Relaxed surfaces of Cu13Ge2 (C2/m)

Miller indices refer to the conventional cell with roughly a = 18.1 Å, b = 3.6 Å, c = 5.7 Å, beta = 108.4°. A slab's termination, or an adsorbate's site, needn't be the most stable one. Unless it was free, the lattice is the bulk crystal's, which may come from another functional.

A (511) slab (65 Cu and 10 Ge atoms), relaxed in r2SCAN:
75
Lattice="6.7562 0 0 2.5494 12.648 0 0 0 22.5761" pbc="T T F"
Ge 7.141 2.516 6.956
Ge 6.235 9.268 6.959
Cu 2.268 0.812 7.134
Cu 4.701 1.655 7.135
Cu 5.199 4.164 7.143
Cu 5.73 6.701 7.125
Cu 8.133 7.543 7.132
Cu 8.651 10.066 7.125
Cu 6.726 11.764 7.146
Cu 9.177 12.612 7.127
Cu 2.777 3.331 7.16
Cu 7.622 5.007 7.153
Cu 3.288 5.855 7.173
Cu 3.81 8.404 7.154
Cu 4.308 10.914 7.159
Ge 5.138 0.215 9.198
Cu 0.808 1.095 9.219
Cu 3.226 1.897 9.196
Cu 5.663 2.77 9.226
Cu 1.289 3.572 9.219
Cu 3.732 4.393 9.19
Cu 6.128 5.28 9.197
Cu 1.77 6.119 9.173
Ge 4.241 6.978 9.222
Cu 6.681 7.818 9.202
Cu 2.323 8.665 9.204
Cu 4.772 9.514 9.236
Cu 7.16 10.306 9.206
Cu 2.822 11.168 9.167
Cu 5.211 12.048 9.194
Cu 3.642 0.508 11.291
Cu 6.073 1.322 11.288
Cu 1.747 2.136 11.285
Cu 4.159 3.01 11.295
Cu 6.559 3.856 11.289
Ge 2.238 4.694 11.262
Cu 4.701 5.505 11.305
Cu 7.094 6.391 11.284
Cu 2.742 7.246 11.262
Cu 5.196 8.046 11.314
Cu 7.601 8.9 11.292
Cu 3.238 9.787 11.271
Ge 5.7 10.597 11.314
Cu 8.136 11.436 11.287
Cu 3.779 12.282 11.281
Cu 3.167 5.778 13.34
Cu 2.164 0.747 13.38
Cu 4.581 1.549 13.358
Ge 7.007 2.428 13.378
Cu 2.728 3.244 13.382
Cu 5.116 4.124 13.409
Cu 7.535 4.986 13.37
Cu 5.616 6.627 13.372
Cu 8.014 7.473 13.374
Ge 3.698 8.313 13.354
Cu 6.169 9.172 13.403
Cu 8.566 10.012 13.379
Cu 4.207 10.898 13.387
Cu 6.65 11.72 13.357
Cu 9.031 12.521 13.351
Cu 0.689 0.988 15.441
Cu 3.121 1.832 15.442
Cu 5.517 2.679 15.449
Cu 1.213 3.527 15.43
Cu 3.63 4.378 15.417
Cu 4.128 6.888 15.422
Cu 6.561 7.749 15.445
Cu 4.651 9.436 15.403
Cu 7.073 10.284 15.423
Cu 2.74 11.128 15.433
Cu 5.162 11.961 15.416
Cu 6.044 5.226 15.451
Cu 2.209 8.59 15.451
Ge 5.005 0.127 15.62
Ge 1.703 6.023 15.617

A (51-2) slab (65 Cu and 10 Ge atoms), relaxed in r2SCAN:
75
Lattice="9.1975 0 0 -0.2317 9.2782 0 0 0 22.5913" pbc="T T F"
Ge 1.471 5.732 6.961
Ge 5.767 6.967 6.964
Cu 5.314 0.177 7.105
Cu 0.379 1.417 7.143
Cu 3.939 5.123 7.147
Cu 8.23 6.368 7.139
Cu 3.317 7.589 7.105
Cu 0.829 8.214 7.139
Cu 7.577 8.836 7.126
Cu 2.854 0.82 7.164
Cu 7.115 2.064 7.16
Cu 4.636 2.656 7.172
Cu 2.171 3.275 7.173
Cu 8.89 3.897 7.168
Cu 6.419 4.515 7.16
Cu 0.003 0 9.2
Ge 6.72 0.599 9.191
Cu 4.273 1.243 9.209
Cu 1.778 1.889 9.198
Cu 8.564 2.494 9.197
Cu 6.065 3.13 9.192
Cu 3.605 3.728 9.214
Cu 1.129 4.371 9.21
Cu 7.847 4.957 9.224
Cu 5.35 5.6 9.191
Cu 2.879 6.167 9.235
Cu 0.409 6.792 9.233
Cu 7.163 7.402 9.205
Cu 4.703 8.018 9.229
Ge 2.253 8.638 9.191
Cu 1.373 0.449 11.291
Cu 8.152 1.058 11.287
Cu 5.653 1.678 11.318
Ge 3.203 2.31 11.285
Cu 0.734 2.928 11.296
Ge 7.462 3.545 11.306
Cu 5.012 4.178 11.273
Cu 2.513 4.798 11.304
Cu 0.094 5.407 11.3
Cu 6.789 6.052 11.26
Cu 4.335 6.626 11.286
Cu 1.859 7.268 11.309
Cu 8.575 7.866 11.282
Cu 6.098 8.508 11.306
Cu 3.644 9.082 11.331
Cu 5.315 0.256 13.4
Cu 2.818 0.898 13.367
Cu 0.338 1.485 13.382
Cu 7.06 2.128 13.377
Cu 4.6 2.726 13.4
Cu 2.101 3.362 13.395
Cu 8.887 3.967 13.393
Cu 6.392 4.613 13.382
Ge 3.945 5.257 13.4
Cu 1.465 5.856 13.391
Ge 8.18 6.496 13.4
Cu 5.73 7.116 13.362
Cu 3.27 7.732 13.386
Cu 0.827 8.341 13.358
Cu 7.555 8.967 13.357
Cu 6.726 0.733 15.444
Cu 4.246 1.341 15.431
Cu 1.775 1.959 15.423
Cu 8.494 2.581 15.418
Cu 6.029 3.2 15.419
Cu 3.55 3.791 15.431
Cu 1.088 4.439 15.448
Cu 7.811 5.036 15.427
Cu 5.351 5.679 15.486
Cu 2.857 6.298 15.465
Cu 0.407 6.92 15.452
Cu 7.117 7.545 15.487
Cu 2.204 8.766 15.453
Ge -0.003 0.124 15.63
Ge 4.666 8.166 15.627

A (001) slab (26 Cu and 4 Ge atoms), relaxed in r2SCAN:
30
Lattice="3.6739 0 0 1.837 9.0615 0 0 0 23.1062" pbc="T T F"
Ge 3.672 3.612 7.034
Cu 1.836 1.846 7.14
Cu 1.837 5.402 7.125
Cu 3.673 0.005 7.151
Cu 3.674 7.273 7.164
Cu 1.837 0.028 8.838
Cu 3.673 5.437 8.831
Cu 1.838 7.23 8.831
Cu 3.674 1.836 8.876
Cu 1.836 3.623 8.927
Ge 0 0 10.647
Cu 3.674 3.655 10.645
Cu 1.838 5.457 10.626
Cu 3.675 7.234 10.627
Cu 1.837 1.843 10.692
Cu 1.837 3.626 12.414
Cu 1.836 0.012 12.48
Cu 3.674 1.815 12.461
Ge 3.674 5.47 12.46
Cu 1.836 7.297 12.48
Cu 1.838 1.846 14.18
Cu 3.674 3.633 14.23
Cu 3.675 0.033 14.276
Cu 1.837 5.442 14.268
Cu 3.673 7.3 14.275
Cu 1.837 7.258 15.942
Cu 1.837 0.067 15.982
Cu 1.837 3.623 15.966
Cu 3.674 5.465 15.956
Ge 3.675 1.857 16.072

A (20-1) slab (52 Cu and 8 Ge atoms), relaxed in r2SCAN with the first 22 atoms held:
60
Lattice="7.3478 0 0 1.837 9.0122 0 0 0 24.9365" pbc="T T F"
Cu 1.837 6.073 10.668
Cu 5.511 6.073 10.668
Cu 1.837 3.569 10.978
Cu 5.511 3.569 10.978
Cu 1.837 1.018 11.364
Cu 5.511 1.018 11.364
Cu 3.674 7.568 11.728
Cu 7.348 7.568 11.728
Cu 3.674 5.017 12.082
Cu 7.348 5.017 12.082
Ge 3.674 2.518 12.468
Ge 7.348 2.518 12.468
Cu 0 0 12.82
Cu 3.674 0 12.82
Ge 1.837 6.494 13.172
Ge 5.511 6.494 13.172
Cu 1.837 3.995 13.559
Cu 5.511 3.995 13.559
Cu 1.837 1.444 13.913
Cu 5.511 1.444 13.913
Cu 3.674 7.994 14.277
Cu 7.348 7.994 14.277
Ge 3.683 4.128 7.224
Cu 3.68 1.699 7.547
Cu 7.343 1.619 7.619
Ge 1.809 8.17 7.81
Ge 5.536 8.214 7.818
Cu 1.915 5.704 8.182
Cu 5.43 5.721 8.181
Cu 1.787 3.169 8.488
Cu 5.567 3.176 8.496
Cu 5.497 0.646 8.868
Cu 1.853 0.653 8.857
Cu 7.346 7.109 9.182
Cu 3.674 7.186 9.238
Cu 7.349 4.647 9.498
Cu 3.672 4.662 9.635
Cu 3.673 2.124 9.96
Cu 7.351 2.132 9.97
Cu 1.829 8.595 10.311
Cu 5.519 8.599 10.319
Cu 3.684 5.454 14.611
Cu 7.339 5.451 14.62
Cu 3.672 2.904 14.954
Cu 7.348 2.926 14.954
Cu 7.347 0.41 15.278
Cu 3.674 0.412 15.441
Cu 1.836 6.882 15.74
Cu 5.513 6.952 15.795
Cu 1.83 4.371 16.093
Cu 5.519 4.379 16.087
Cu 1.868 1.868 16.419
Cu 5.477 1.868 16.414
Cu 3.607 8.353 16.723
Cu 7.415 8.353 16.726
Cu 3.681 5.818 16.994
Cu 7.343 5.803 16.995
Cu 3.677 3.344 17.31
Cu 7.344 3.296 17.355
Ge 7.345 0.854 17.706
